Relaxed structures: Pcca BiGaO3(001) on Cmcm Ta3N5(110)

2 cells of BiGaO3(001) on 1 of Ta3N5(110), with [100] along [1-10]; the film is strained by +1.1% and −0.1% in the plane and −0.2% along its normal. The learned potential PET-MAD placed the film on the substrate, for up to three pairs of terminations. DFT then relaxed up to 6 Å on each side of the interface, with the rest of the substrate held and the rest of the film rigid, and the same atoms of each slab alone.

The interface (16 Bi, 16 Ga, 70 N, 48 O and 42 Ta atoms), relaxed in r2SCAN+rVV10:
192
Lattice="5.4743 0 0 0 10.272 0 0 0 57.6" pbc="T T F"
N 0.017 5.902 6.548
N 0.022 9.509 6.551
N 0.725 2.568 6.852
Ta 0.86 7.705 7.085
Ta 1.366 0.642 7.27
Ta 1.364 4.5 7.269
N 2.422 6.398 7.392
N 2.427 9.009 7.387
N 3.303 3.927 7.747
N 3.302 1.212 7.752
Ta 4.069 5.758 8.028
Ta 4.071 9.65 8.03
Ta 4.644 2.568 8.305
N 5.16 7.705 8.576
N 0.367 0.751 8.838
N 0.366 4.384 8.837
N 3.914 5.898 10.143
N 3.913 9.512 10.142
N 4.569 2.568 10.398
Ta 4.955 7.702 10.602
Ta 0.092 0.607 10.83
Ta 0.092 4.526 10.83
N 0.919 6.36 11.183
N 0.922 9.046 11.183
N 1.83 1.224 11.45
N 1.83 3.912 11.45
Ta 2.659 5.753 11.764
Ta 2.659 9.655 11.764
Ta 3.265 2.568 11.993
N 3.649 7.704 12.138
N 4.333 0.757 12.397
N 4.333 4.379 12.397
N 2.53 5.893 13.786
N 2.53 9.515 13.786
N 3.214 2.568 14.045
Ta 3.597 7.704 14.19
Ta 4.203 0.617 14.419
Ta 4.203 4.519 14.419
N 5.033 6.36 14.733
N 5.033 9.048 14.733
N 0.459 1.224 15.074
N 0.459 3.912 15.074
Ta 1.289 5.753 15.387
Ta 1.289 9.655 15.387
Ta 1.895 2.568 15.617
N 2.278 7.704 15.762
N 2.962 0.757 16.02
N 2.962 4.379 16.02
N 1.159 5.893 17.409
N 1.159 9.515 17.409
N 1.843 2.568 17.668
Ta 2.226 7.704 17.813
Ta 2.832 0.617 18.042
Ta 2.832 4.519 18.042
N 3.662 6.36 18.356
N 3.662 9.048 18.356
N 4.563 1.224 18.697
N 4.563 3.912 18.697
Ta 5.392 5.753 19.011
Ta 5.392 9.655 19.011
Ta 0.524 2.568 19.24
N 0.907 7.704 19.385
N 1.591 0.757 19.644
N 1.591 4.379 19.644
N 5.263 5.893 21.033
N 5.263 9.515 21.033
N 0.472 2.568 21.291
Ta 0.856 7.704 21.436
Ta 1.462 0.617 21.666
Ta 1.462 4.519 21.666
N 2.291 6.36 21.98
N 2.291 9.048 21.98
N 3.192 1.224 22.32
N 3.192 3.912 22.32
Ta 4.021 5.753 22.634
Ta 4.021 9.655 22.634
Ta 4.627 2.568 22.863
N 5.011 7.704 23.009
N 0.221 0.757 23.267
N 0.221 4.379 23.267
N 3.892 5.893 24.656
N 3.892 9.515 24.656
N 4.576 2.568 24.915
Ta 4.959 7.704 25.06
Ta 0.091 0.617 25.289
Ta 0.091 4.519 25.289
N 0.915 6.361 25.606
N 0.911 9.051 25.63
N 1.831 1.222 25.886
N 1.824 3.915 25.904
Ta 2.65 5.751 26.254
Ta 2.658 9.659 26.27
Ta 3.251 2.561 26.412
N 3.604 7.711 26.636
N 4.324 0.77 26.906
N 4.321 4.363 26.881
N 2.492 5.848 28.27
N 2.522 9.57 28.298
N 3.114 2.572 28.443
Ta 3.491 7.711 28.7
Ta 4.209 4.558 28.913
Ta 4.199 0.642 28.966
N 5.011 6.387 29.158
N 0.481 1.226 29.436
N 4.93 9.055 29.368
N 0.398 3.903 29.623
Ta 1.989 2.629 29.946
Ta 1.27 5.863 29.878
Ta 1.23 9.613 29.87
N 2.086 7.691 30.156
N 2.992 4.313 30.566
N 2.994 0.995 30.653
O 0.545 5.632 31.759
O 0.967 9.874 31.775
Bi 4.626 3.885 32.377
Ga 2.305 0.704 32.458
Bi 4.952 8.569 32.932
O 1.688 2.369 32.956
Ga 1.607 5.85 33.244
O 1.471 7.619 33.517
O 3.13 4.909 33.559
O 3.26 9.985 33.663
O 0.349 4.881 34.268
O 0.374 9.856 34.386
O 4.234 2.418 34.474
O 4.139 7.547 34.766
Bi 2.25 3.178 34.865
Bi 2.236 8.74 35.18
Ga 4.923 0.909 35.266
Ga 4.899 6.012 35.442
O 0.98 1.517 36.255
O 0.899 6.702 36.402
O 3.686 0.207 36.469
O 3.628 5.189 36.49
Ga 2.246 0.866 37.471
Ga 2.246 6.002 37.471
Bi 4.986 3.433 37.762
Bi 4.986 8.569 37.762
O 3.09 2.245 38.362
O 1.404 4.62 38.36
O 3.09 7.381 38.362
O 1.404 9.756 38.36
O 0.353 2.245 39.383
O 4.141 4.62 39.386
O 0.353 7.381 39.383
O 4.141 9.756 39.386
Bi 2.248 3.433 39.984
Bi 2.248 8.569 39.984
Ga 4.984 0.866 40.275
Ga 4.984 6.002 40.275
O 0.88 0.154 41.339
O 3.612 1.576 41.336
O 0.88 5.29 41.339
O 3.612 6.712 41.336
Ga 2.247 0.867 42.404
Ga 2.247 6.003 42.404
Bi 4.986 3.433 42.689
Bi 4.986 8.569 42.689
O 1.408 2.259 43.285
O 3.087 4.612 43.286
O 1.408 7.395 43.285
O 3.087 9.748 43.286
O 4.143 2.258 44.318
O 0.349 4.612 44.316
O 4.143 7.394 44.318
O 0.349 9.748 44.316
Bi 2.248 3.437 44.915
Bi 2.248 8.573 44.915
Ga 4.982 0.867 45.198
Ga 4.982 6.003 45.198
O 0.888 1.607 46.234
O 0.888 6.743 46.234
O 3.639 0.182 46.295
O 3.639 5.318 46.295
Ga 2.148 0.755 47.297
Ga 2.148 5.891 47.297
Bi 5.01 3.365 47.648
Bi 5.01 8.501 47.648
O 1.442 4.325 47.949
O 1.442 9.461 47.949
O 3.046 1.927 48.438
O 3.046 7.063 48.438
O 0.314 1.946 49.149
O 0.314 7.082 49.149
O 4.138 4.369 49.402
O 4.138 9.505 49.402
Ga 4.283 1.027 49.724
Ga 4.283 6.163 49.724
Bi 2.175 3.181 50.051
Bi 2.175 8.317 50.051
O 3.297 1.718 51.066
O 3.297 6.854 51.066

The strained slab of Pcca BiGaO3(001) alone (16 Bi, 16 Ga and 48 O atoms), relaxed in r2SCAN+rVV10:
80
Lattice="5.4743 0 0 0 10.272 0 0 0 33.6" pbc="T T F"
O 0.526 0.056 7.085
O 0.526 5.191 7.085
Bi 4.896 3.712 8.09
Bi 4.896 8.847 8.09
Ga 1.522 0.732 8.424
Ga 1.522 5.868 8.424
O 1.373 2.529 8.738
O 1.373 7.664 8.738
O 3.033 4.948 8.983
O 3.033 10.084 8.983
O 0.298 4.965 9.709
O 0.298 10.101 9.709
O 4.16 2.563 10.174
O 4.16 7.699 10.174
Bi 2.261 3.528 10.489
Bi 2.261 8.664 10.489
Ga 4.87 1.007 10.843
Ga 4.87 6.143 10.843
O 0.885 1.582 11.839
O 0.885 6.718 11.839
O 3.601 0.156 11.892
O 3.601 5.292 11.892
Ga 2.227 0.895 12.934
Ga 2.227 6.031 12.934
Bi 4.967 3.462 13.225
Bi 4.967 8.598 13.225
O 3.071 2.274 13.824
O 1.385 4.649 13.823
O 3.071 7.41 13.824
O 1.385 9.785 13.823
O 0.335 2.275 14.846
O 4.122 4.649 14.848
O 0.335 7.411 14.846
O 4.122 9.785 14.848
Bi 2.23 3.462 15.446
Bi 2.23 8.598 15.446
Ga 4.965 0.895 15.737
Ga 4.965 6.031 15.737
O 0.861 0.183 16.802
O 3.593 1.605 16.798
O 0.861 5.319 16.802
O 3.593 6.741 16.798
Ga 2.228 0.896 17.867
Ga 2.228 6.032 17.867
Bi 4.968 3.462 18.151
Bi 4.968 8.598 18.151
O 1.389 2.288 18.747
O 3.069 4.641 18.749
O 1.389 7.424 18.747
O 3.069 9.777 18.749
O 4.125 2.287 19.78
O 0.331 4.641 19.779
O 4.125 7.423 19.78
O 0.331 9.777 19.779
Bi 2.229 3.466 20.378
Bi 2.229 8.602 20.378
Ga 4.964 0.895 20.661
Ga 4.964 6.032 20.661
O 0.87 1.636 21.696
O 0.87 6.772 21.696
O 3.62 0.211 21.757
O 3.62 5.347 21.757
Ga 2.129 0.784 22.759
Ga 2.129 5.92 22.759
Bi 4.991 3.393 23.11
Bi 4.991 8.53 23.11
O 1.423 4.354 23.411
O 1.423 9.49 23.411
O 3.027 1.956 23.9
O 3.027 7.092 23.9
O 0.295 1.974 24.611
O 0.295 7.111 24.611
O 4.119 4.398 24.865
O 4.119 9.534 24.865
Ga 4.264 1.056 25.187
Ga 4.264 6.192 25.187
Bi 2.156 3.21 25.513
Bi 2.156 8.346 25.513
O 3.278 1.747 26.528
O 3.278 6.883 26.528
